Relaxed structures: P4/nmm CuMnAs(100) on I4/mmm Bi2O2Se(101)

2 cells of CuMnAs(100) on 2 of Bi2O2Se(101), with [010] along [010]; the film is strained by +2.9% and +2.3% in the plane and −2.8% along its normal. The learned potential PET-MAD placed the film on the substrate, for up to three pairs of terminations. DFT then relaxed up to 6 Å on each side of the interface, with the rest of the substrate held and the rest of the film rigid, and the same atoms of each slab alone.

The interface (14 As, 24 Bi, 14 Cu, 14 Mn, 24 O and 12 Se atoms), relaxed in r2SCAN+rVV10:
102
Lattice="3.8845 0 0 0 12.8263 0 0 0 48" pbc="T T F"
Bi 3.869 1.358 6.737
Bi 1.927 7.771 6.737
O 1.941 2.593 6.914
O 3.883 9.007 6.914
Se 0.006 5.836 7.838
Se 1.948 12.25 7.838
O 3.884 2.232 8.717
O 1.942 8.645 8.717
Bi 1.94 3.426 8.926
Bi 3.882 9.839 8.926
Bi 3.884 0.46 10.312
Bi 1.941 6.873 10.312
O 1.942 1.754 10.597
O 0 8.167 10.597
Se 0 4.706 11.518
Se 1.942 11.119 11.518
O 0 1.205 12.443
O 1.942 7.618 12.443
Bi 1.942 2.407 12.825
Bi 0 8.82 12.825
Bi 1.942 5.828 13.912
Bi 0 12.241 13.912
O 1.942 0.617 14.294
O 0 7.03 14.294
Se 0 3.529 15.22
Se 1.942 9.942 15.22
O 0 0.029 16.145
O 1.942 6.442 16.145
Bi 1.942 1.231 16.527
Bi 0 7.644 16.527
Bi 1.942 4.652 17.614
Bi 0 11.065 17.614
O 0 5.854 17.996
O 1.942 12.267 17.996
Se 0 2.353 18.922
Se 1.942 8.766 18.922
O 1.942 5.265 19.847
O 0 11.678 19.847
Bi 1.942 0.054 20.229
Bi 0 6.467 20.229
Bi 1.942 3.475 21.316
Bi 0 9.888 21.316
O 0 4.677 21.698
O 1.942 11.09 21.698
Se 3.884 1.139 22.585
Se 1.942 7.744 22.93
O 0 10.602 23.52
O 1.944 4.103 23.572
Bi 1.943 11.868 23.883
Bi 0.002 5.275 23.993
Bi 0 8.909 25.065
Bi 1.945 2.5 25.246
O 0.002 3.511 25.271
O 1.942 10.047 25.707
Se 0.001 0.056 26.226
Se 0.006 6.489 26.682
Bi 1.945 11.198 27.636
Bi 1.947 4.568 27.807
O 0.002 10.04 28.207
O 0.005 3.48 28.451
As 0.006 0.577 30.121
Mn 0.005 9.608 30.073
As 0.006 7.057 30.155
Mn 0.007 3.105 30.28
Cu 1.948 5.605 30.288
Cu 1.948 12.032 30.432
Mn 1.948 7.646 31.938
As 1.948 10.158 31.935
Mn 1.948 1.269 31.978
As 1.949 3.789 31.985
Cu 0.006 5.457 32.032
Cu 0.006 11.865 32.085
Mn 0.006 3.286 33.817
Cu 1.948 5.507 33.849
As 0.006 7.166 33.839
Mn 0.006 9.69 33.786
Cu 1.948 11.891 33.84
As 0.006 0.758 33.867
Mn 1.948 1.24 35.687
As 1.948 3.781 35.687
Cu 0.006 5.474 35.687
Mn 1.948 7.653 35.687
As 1.948 10.194 35.687
Cu 0.006 11.888 35.687
As 0.006 0.755 37.522
Mn 0.006 3.296 37.522
Cu 1.948 5.474 37.522
As 0.006 7.168 37.522
Mn 0.006 9.709 37.522
Cu 1.948 11.888 37.522
Mn 1.948 1.24 39.356
As 1.948 3.781 39.356
Cu 0.006 5.474 39.356
Mn 1.948 7.653 39.356
As 1.948 10.194 39.356
Cu 0.006 11.888 39.356
As 0.006 0.755 41.191
Mn 0.006 3.296 41.191
Cu 1.948 5.474 41.191
As 0.006 7.168 41.191
Mn 0.006 9.709 41.191
Cu 1.948 11.888 41.191

The strained slab of P4/nmm CuMnAs(100) alone (14 As, 14 Cu and 14 Mn atoms), relaxed in r2SCAN+rVV10:
42
Lattice="3.8845 0 0 0 12.8263 0 0 0 25.6" pbc="T T F"
As 0.007 0.709 7.122
As 0.007 7.122 7.122
Cu 1.949 5.72 7.486
Cu 1.949 12.133 7.486
Mn 0.008 3.16 7.581
Mn 0.008 9.574 7.581
Mn 1.95 1.352 9.031
Mn 1.95 7.765 9.031
As 1.95 3.906 9.08
As 1.95 10.32 9.08
Cu 0.007 5.624 9.151
Cu 0.007 12.037 9.151
As 0.007 0.862 10.967
Mn 0.008 3.387 10.952
Cu 1.95 5.599 10.962
As 0.007 7.275 10.967
Mn 0.008 9.8 10.952
Cu 1.95 12.012 10.962
Mn 1.95 1.335 12.8
As 1.95 3.876 12.8
Cu 0.007 5.569 12.8
Mn 1.95 7.748 12.8
As 1.95 10.289 12.8
Cu 0.007 11.982 12.8
As 0.007 0.849 14.635
Mn 0.007 3.391 14.635
Cu 1.95 5.569 14.635
As 0.007 7.263 14.635
Mn 0.007 9.804 14.635
Cu 1.95 11.982 14.635
Mn 1.95 1.335 16.47
As 1.95 3.876 16.47
Cu 0.007 5.569 16.47
Mn 1.95 7.748 16.47
As 1.95 10.289 16.47
Cu 0.007 11.982 16.47
As 0.007 0.849 18.305
Mn 0.007 3.391 18.305
Cu 1.95 5.569 18.305
As 0.007 7.263 18.305
Mn 0.007 9.804 18.305
Cu 1.95 11.982 18.305
